Relaxed structures: Fd-3m MgAl2O4(100) on Fm-3m RbF(100)

1 cell of MgAl2O4(100) on 2 of RbF(100), with [01-1] along [001]; the film is strained by −2.0% and −2.0% in the plane and +2.2% along its normal. The learned potential PET-MAD placed the film on the substrate, for up to three pairs of terminations. DFT then relaxed up to 6 Å on each side of the interface, with the rest of the substrate held and the rest of the film rigid, and the same atoms of each slab alone.

The interface (18 Al, 14 F, 9 Mg, 36 O and 14 Rb atoms), relaxed in r2SCAN+rVV10:
91
Lattice="3.9514 3.9514 0 -3.9514 3.9514 0 0 0 51.84" pbc="T T F"
Rb 0 0.001 6.702
Rb 0 3.952 6.702
F 1.975 1.975 6.755
F 1.975 5.926 6.755
F 0.001 0.005 9.476
Rb -1.966 1.984 9.506
F 0.001 3.956 9.476
Rb -1.966 5.936 9.506
Rb 0 0 12.302
F -1.976 1.976 12.302
F 1.976 1.976 12.302
Rb 0 3.951 12.302
F 0 0 15.096
Rb -1.976 1.976 15.096
Rb 1.976 1.976 15.096
F 0 3.951 15.096
Rb 0 0 17.89
F -1.976 1.976 17.89
F 1.976 1.976 17.89
Rb 0 3.951 17.89
Rb 1.965 5.904 20.646
F -0.013 3.919 20.722
F -3.913 3.982 20.658
Rb -1.937 5.948 20.684
F -1.793 6.054 23.29
Rb -3.755 3.999 23.549
Rb -0.058 3.834 23.899
F -2.22 2.38 24.938
O 0.011 1.328 25.84
Al 2.314 5.26 26.22
O 0.909 4.258 26.349
Mg 1.073 2.344 27.05
Al 0.289 5.141 28.127
O 2.239 5.447 28.064
O 0.395 6.991 28.081
O -1.635 5.121 28.21
Al -1.802 3.284 28.461
O 0.112 3.298 28.493
Mg 3.303 4.232 29.189
O 0.16 5.163 30.151
Al 0.268 3.291 30.333
O -1.659 3.427 30.266
Al -1.696 5.308 30.322
O 0.362 1.403 30.448
O 2.169 3.22 30.429
Mg 1.219 6.226 31.357
O 0.366 3.211 32.244
O -1.788 5.374 32.245
Al 0.277 1.329 32.38
Al 2.252 3.304 32.381
O 2.343 5.187 32.515
O 0.188 7.35 32.515
Mg -0.712 4.292 33.409
O 0.183 1.239 34.305
O 2.346 3.394 34.306
Al 2.251 5.279 34.44
Al 0.277 7.255 34.44
O -1.792 3.214 34.575
O 0.369 5.37 34.575
Mg 1.264 2.316 35.471
O 2.163 5.374 36.364
O 0.366 7.162 36.364
Al -1.699 3.304 36.5
Al 0.277 5.28 36.499
O 0.188 3.399 36.635
O -1.609 5.187 36.634
Mg 3.24 4.292 37.528
O -1.606 3.394 38.425
O 0.183 5.19 38.424
Al 0.277 3.304 38.559
Al -1.7 5.279 38.559
O 0.369 1.419 38.694
O 2.159 3.214 38.694
Mg 1.219 6.308 39.583
O 0.36 3.213 40.477
O -1.787 5.369 40.495
Al 0.304 1.328 40.611
Al 2.248 3.315 40.61
O 2.383 5.251 40.685
O 0.171 7.384 40.789
Mg -0.813 4.184 41.673
O 2.25 3.473 42.459
Al 2.227 5.366 42.495
O 0.126 1.272 42.754
O 0.39 5.272 42.763
Al 0.145 7.256 42.845
O -1.955 3.172 42.888
Mg 1.332 2.536 43.941
Al -0.011 5.068 44.508
O -0.644 6.639 44.579
O 0.39 3.614 45.156

The strained slab of Fd-3m MgAl2O4(100) alone (18 Al, 9 Mg and 36 O atoms), relaxed in r2SCAN+rVV10:
63
Lattice="3.9514 3.9514 0 -3.9514 3.9514 0 0 0 33.6" pbc="T T F"
O -0.051 1.446 7.108
O 0.874 4.377 7.691
Al 2.439 5.013 7.737
Mg 1.038 2.385 8.309
Al 0.27 5.144 9.418
O 0.41 6.994 9.377
O -1.65 5.131 9.528
O 2.256 5.39 9.496
Al -1.787 3.276 9.771
O 0.105 3.299 9.806
Mg 3.346 4.19 10.581
O 0.148 5.169 11.477
O -1.668 3.428 11.583
Al -1.7 5.306 11.648
Al 0.265 3.298 11.655
O 0.365 1.409 11.789
O 2.163 3.216 11.77
Mg 1.222 6.22 12.684
O 0.366 3.21 13.576
O -1.789 5.373 13.577
Al 0.276 1.328 13.712
Al 2.251 3.303 13.712
O 2.342 5.186 13.847
O 0.187 7.349 13.847
Mg -0.712 4.291 14.741
O 0.182 1.238 15.637
O 2.345 3.393 15.637
Al 2.25 5.278 15.772
Al 0.276 7.254 15.771
O -1.793 3.213 15.907
O 0.368 5.369 15.907
Mg 1.263 2.315 16.802
O 2.162 5.373 17.696
O 0.366 7.161 17.695
Al -1.7 3.303 17.832
Al 0.276 5.279 17.831
O 0.187 3.398 17.966
O -1.609 5.186 17.966
Mg 3.239 4.291 18.86
O -1.606 3.393 19.757
O 0.182 5.189 19.756
Al 0.276 3.303 19.891
Al -1.701 5.278 19.891
O 0.368 1.418 20.026
O 2.158 3.213 20.026
Mg 1.218 6.307 20.914
O 0.36 3.212 21.809
O -1.787 5.368 21.826
Al 0.304 1.327 21.943
Al 2.248 3.314 21.942
O 2.382 5.25 22.016
O 0.17 7.383 22.121
Mg -0.813 4.183 23.005
O 2.25 3.472 23.791
Al 2.227 5.365 23.827
O 0.125 1.271 24.086
O 0.39 5.271 24.095
O -1.955 3.171 24.22
Al 0.144 7.255 24.177
Mg 1.332 2.535 25.273
Al -0.012 5.067 25.84
O -0.645 6.638 25.911
O 0.389 3.613 26.488
